Relaxed surfaces of Pr3AsO6 (Cmc21)

Miller indices refer to the conventional cell with roughly a = 9.3 Å, b = 11.7 Å, c = 6.2 Å. A slab's termination, or an adsorbate's site, needn't be the most stable one. Unless it was free, the lattice is the bulk crystal's, which may come from another functional.

A (110) slab (4 As, 24 O and 12 Pr atoms), relaxed in r2SCAN with the first 15 atoms held:
40
Lattice="6.1579 0 0 0 7.4115 0 0 0 29.4049" pbc="T T F"
O 1.748 4.314 12.249
Pr 0.012 6.53 12.282
Pr 3.091 0.882 13.692
O 4.827 3.097 13.725
O 4.52 6.363 14.08
O 1.441 6.576 14.251
Pr 2.845 4.675 14.396
O 2.293 2.53 15.009
As 5.584 2.95 15.345
O 4.827 1.403 15.845
Pr 5.924 6.64 15.966
O 4.556 4.13 16.288
O 1.477 4.915 16.915
Pr 2.845 2.405 17.236
O 1.748 0.231 17.358
As 5.632 1.028 7.939
O 4.624 7.016 8.322
O 0.929 0.271 8.653
Pr 0.279 5.362 8.806
O 4.99 2.106 9.199
O 1.604 3.24 9.727
Pr 2.959 0.731 9.906
O 2.261 5.796 10.097
O 5.539 4.996 10.7
As 2.712 4.2 10.754
Pr 5.954 2.682 11.418
O 4.514 0.783 11.734
O 1.457 0.979 11.825
As 2.558 6.09 17.749
O 5.426 6.488 18.293
O 4.609 2.369 18.85
Pr 5.923 4.356 18.915
O 1.564 2.748 19.189
O 1.919 5.917 19.42
Pr 0.274 0.716 19.585
Pr 3.355 2.478 20.772
O 4.603 4.484 20.906
O 4.728 0.645 21.177
O 1.854 0.732 21.338
Pr 3.32 6.41 21.281

A (111) slab (6 As, 36 O and 18 Pr atoms), relaxed in r2SCAN with the first 24 atoms held:
60
Lattice="7.4115 0 0 1.634 9.4963 0 0 0 29.635" pbc="T T F"
O 4.915 1.952 12.548
O 7.643 2.464 12.468
O 4.731 7.199 12.48
As 6.095 3.336 12.72
Pr 2.405 3.083 13.381
O 2.469 5.475 13.545
O 8.21 9.397 14.249
O 2.53 1.03 14.406
Pr 8.164 6.971 14.437
O 6.515 5.451 14.685
Pr 4.37 6.275 14.707
Pr 4.675 0.921 15.223
O 4.13 3.47 15.299
O 1.403 3.309 15.793
O 2.683 7.602 15.778
O 5.948 8.071 15.781
Pr 0.882 0.544 15.867
Pr 6.64 4.113 16.549
O 6.363 1.767 16.703
As 2.95 3.419 16.693
O 3.097 1.695 17.167
O 4.915 5.945 17.236
O 7.643 6.457 17.156
As 6.095 7.329 17.407
As 8.101 9.274 8.398
O 6.562 8.462 8.565
O 2.445 1.703 9.024
Pr 4.077 8.852 9.184
O 6.399 1.287 9.508
O 1.693 8.386 9.56
O 8.238 5.296 9.731
O 4.31 6.649 9.675
Pr 0.78 3.084 9.965
Pr 4.309 2.227 10.208
Pr 6.497 6.616 10.419
O 5.866 9.216 10.912
O 5.96 3.962 11.028
O 2.719 3.668 11.14
Pr 2.592 6.093 11.142
O 3.387 9.316 11.594
Pr 6.779 0.075 11.911
O 8.091 7.302 12.061
As 4.915 8.953 12.461
Pr 2.367 7.149 18.139
O 0.856 0.005 18.181
O 6.683 3.863 18.833
O 2.424 5.059 18.959
Pr 6.469 1.49 19.148
Pr 2.767 0.899 19.454
Pr 4.625 4.728 19.818
O 6.545 9.324 19.838
O 4.331 2.536 19.916
O 4.119 7.573 20.349
O 0.983 2.047 20.413
Pr 0.953 4.374 20.489
O 1.396 7.354 20.632
O 6.433 5.572 21.112
Pr 6.558 7.739 21.309
As 2.886 7.163 21.628
O 2.992 5.427 21.684

A (221) slab (8 As, 48 O and 24 Pr atoms), relaxed in r2SCAN with the first 34 atoms held:
80
Lattice="7.4115 0 0 1.634 14.2808 0 0 0 27.3017" pbc="T T F"
O 1.403 8.265 11.459
O 0.835 0.603 11.742
Pr 4.675 5.822 11.705
O 7.643 11.686 11.713
As 6.095 12.592 11.665
Pr 6.64 9.272 11.91
O 4.915 11.228 11.957
Pr 6.53 2.309 12.094
As 2.95 8.665 12.274
Pr 0.882 5.678 12.437
Pr 2.405 12.571 12.373
Pr 2.736 1.74 12.577
O 4.881 0.954 12.827
O 6.363 7.107 12.826
O 4.314 3.789 13.002
O 1.049 3.345 13.153
O 3.097 7.192 13.287
O 2.53 10.967 14.014
O 4.13 13.566 14.057
O 6.576 9.849 14.237
O 8.814 13.576 14.576
O 6.009 2.716 14.83
As 4.461 3.622 14.782
Pr 4.675 11.133 14.823
O 0.835 5.914 14.859
Pr 5.006 0.302 15.027
O 3.281 2.258 15.075
Pr 6.53 7.619 15.211
As 2.95 13.975 15.391
Pr 0.771 3.601 15.49
Pr 8.293 10.988 15.554
Pr 2.736 7.051 15.694
O 4.881 6.265 15.944
O 6.363 12.418 15.943
O 4.344 2.808 7.966
O 4.341 13.453 8.065
O 8.199 13.45 8.186
As 6.214 7.808 8.34
Pr 4.644 0.408 8.536
O 1.452 2.983 8.458
O 2.508 9.852 8.648
O 7.677 6.927 8.739
Pr 6.654 3.923 8.852
Pr 4.309 11.297 9.003
O 5.038 6.685 9.087
Pr 8.199 11.361 9.139
As 3.085 3.231 9.161
Pr 0.953 0.376 9.258
Pr 2.528 7.512 9.321
O 6.388 9.43 9.366
O 6.438 1.842 9.69
O 6.121 12.619 9.907
O 3.094 1.636 10.074
O 2.636 12.359 10.092
O 2.529 5.764 10.819
O 6.576 4.508 11.011
O 4.148 8.235 11.05
O 4.448 9.109 16.155
O 1.019 8.631 16.254
O 3.054 12.465 16.352
O 0.821 2 17.035
O 5.037 0.931 17.237
O 2.462 4.894 17.236
O 7.163 4.862 17.536
Pr 3.046 2.132 17.925
As 4.513 8.999 17.957
Pr 4.913 5.559 18.079
O 3.231 7.694 18.129
O 6.039 7.994 18.112
O 8.42 10.932 18.054
Pr 6.405 13.016 18.395
Pr 8.314 8.79 18.458
As 1.195 5.058 18.566
Pr 6.683 1.935 18.654
O 2.783 0.087 18.753
O 4.825 3.433 18.789
Pr 2.905 12.674 18.774
O 4.832 11.626 19.224
O 1.306 3.516 19.328
O 8.369 13.993 19.329

A (021) slab (6 As, 36 O and 18 Pr atoms), relaxed in r2SCAN with the first 24 atoms held:
60
Lattice="9.2542 0 0 -4.6271 8.4523 0 0 0 28.0291" pbc="T T F"
O 0 3.143 11.813
Pr 4.627 0.958 11.998
O 3.118 2.866 12.055
O 6.136 2.866 12.055
As 4.627 8.378 12.241
O -3.27 7.212 12.375
O 3.27 7.212 12.375
Pr 4.627 4.748 12.462
O 0 7.384 12.989
Pr 1.818 2.934 14.033
Pr 7.436 2.934 14.033
Pr -1.818 6.9 14.309
Pr 1.818 6.9 14.309
O 3.118 4.922 14.364
O 6.136 4.922 14.364
O 3.27 1.023 14.463
O 5.984 1.023 14.463
O 0 1.646 14.597
O 0 4.697 14.654
As 4.627 0.961 15.635
O 0 7.629 16.031
Pr 4.627 5.444 16.216
O -3.118 7.353 16.273
O 3.118 7.353 16.273
O -1.429 7.02 8.052
O 1.429 7.02 8.052
As 4.627 4.217 8.194
Pr 0 5.216 8.226
Pr 4.627 0.471 8.339
O 3.339 3.062 8.472
O 5.915 3.062 8.472
O 0 2.979 8.73
O 4.627 5.311 9.723
Pr -2.717 6.988 9.921
Pr 2.717 6.988 9.921
O 3.15 0.515 10.1
O 6.104 0.515 10.1
Pr 1.805 2.485 10.134
Pr 7.449 2.485 10.134
O 0 0.058 10.317
O -1.322 5.074 10.349
O 1.322 5.074 10.349
As 0 4.932 11.618
O -1.365 3.234 16.517
O 1.365 3.234 16.517
As 0 4.362 16.507
Pr 0 0.798 16.847
O 4.627 3.312 16.883
Pr -1.745 7.434 18.282
Pr 1.745 7.434 18.282
Pr 2.978 2.733 18.443
Pr 6.276 2.733 18.443
O 1.621 0.923 18.467
O 7.634 0.923 18.467
O 4.627 0.977 18.477
O 3.275 5.444 18.502
O 5.979 5.444 18.502
O 0 6.394 19.104
As 4.627 5.402 19.689
O 4.627 3.653 19.97

A (131) slab (8 As, 48 O and 24 Pr atoms), relaxed in r2SCAN with the first 33 atoms held:
80
Lattice="9.6359 0 0 -0.5085 11.1041 0 0 0 27.5794" pbc="T T F"
O 2.82 3.527 11.545
As 9.062 9.075 11.532
Pr 5.179 3.33 11.567
O 3.503 7.781 11.862
Pr 1.7 1.463 12.034
O 8.963 1.956 12.298
O 8.691 7.508 12.321
Pr 5.878 7.547 12.398
Pr 2.554 5.687 12.661
Pr 6.926 0.38 12.778
O 4.12 1.008 12.894
As 8.257 3.475 12.941
O 4.952 5.332 12.868
Pr 2.938 9.617 13.246
O 0.936 10.735 13.397
O 6.692 2.833 13.632
O 5.306 9.571 13.623
O 0.776 5.164 13.947
O 2.196 2.201 14.5
O 1.959 7.754 14.477
As 3.87 1.566 14.615
O 6.756 7.122 14.628
Pr 9.115 6.925 14.65
O 7.947 0.272 14.946
Pr 5.636 5.059 15.118
O 3.262 5.552 15.381
O 2.991 11.103 15.404
Pr 0.686 0.038 15.482
Pr 6.489 9.282 15.744
Pr 1.225 3.975 15.862
O 8.056 4.603 15.977
As 2.556 7.07 16.024
O 8.888 8.927 15.952
O 1.52 8.702 8.097
O 3.269 0.61 8.201
O 8.496 0.175 8.533
As 5.569 5.679 8.62
Pr 0.699 10.672 8.588
O 9.39 4.34 8.881
O 3.817 5.754 8.877
Pr 6.731 9.622 9.254
Pr 1.966 4.029 9.365
O 5.883 4.191 9.456
O 4.45 9.892 9.457
Pr 8.315 2.325 9.627
Pr 2.887 7.863 9.555
As 4.008 0.311 9.731
O 0.979 1.9 9.824
O 6.211 6.98 9.833
O 8.896 8.552 9.829
Pr 8.731 6.062 10.161
O 1.41 6.024 10.522
O 2.115 10.528 10.61
O 6.533 1.473 10.808
O 7.735 4.217 11.425
O 7.311 9.633 11.546
Pr 7.302 2.119 16.33
O 5.231 3.249 16.456
O 0.097 2.049 16.715
O 0.967 6.417 16.702
O 4.688 8.709 16.9
O 6.415 0.25 17.544
O 6.186 5.856 17.513
As 7.756 5.056 17.769
O 0.934 10.776 17.814
Pr 3.357 10.431 17.863
O 2.056 3.857 18.104
Pr -0.05 8.628 18.239
O 7.218 3.496 18.409
O 7.217 9.127 18.395
Pr 4.597 3.566 18.57
Pr 1.268 1.78 18.737
O 2.569 8.231 18.706
Pr 5.028 7.594 18.831
O 3.466 1.51 18.886
As 6.513 10.625 19.072
Pr 1.807 6.046 19.155
O 4.055 5.604 19.577
O 5.009 9.919 19.629
O -0.012 7.09 19.803
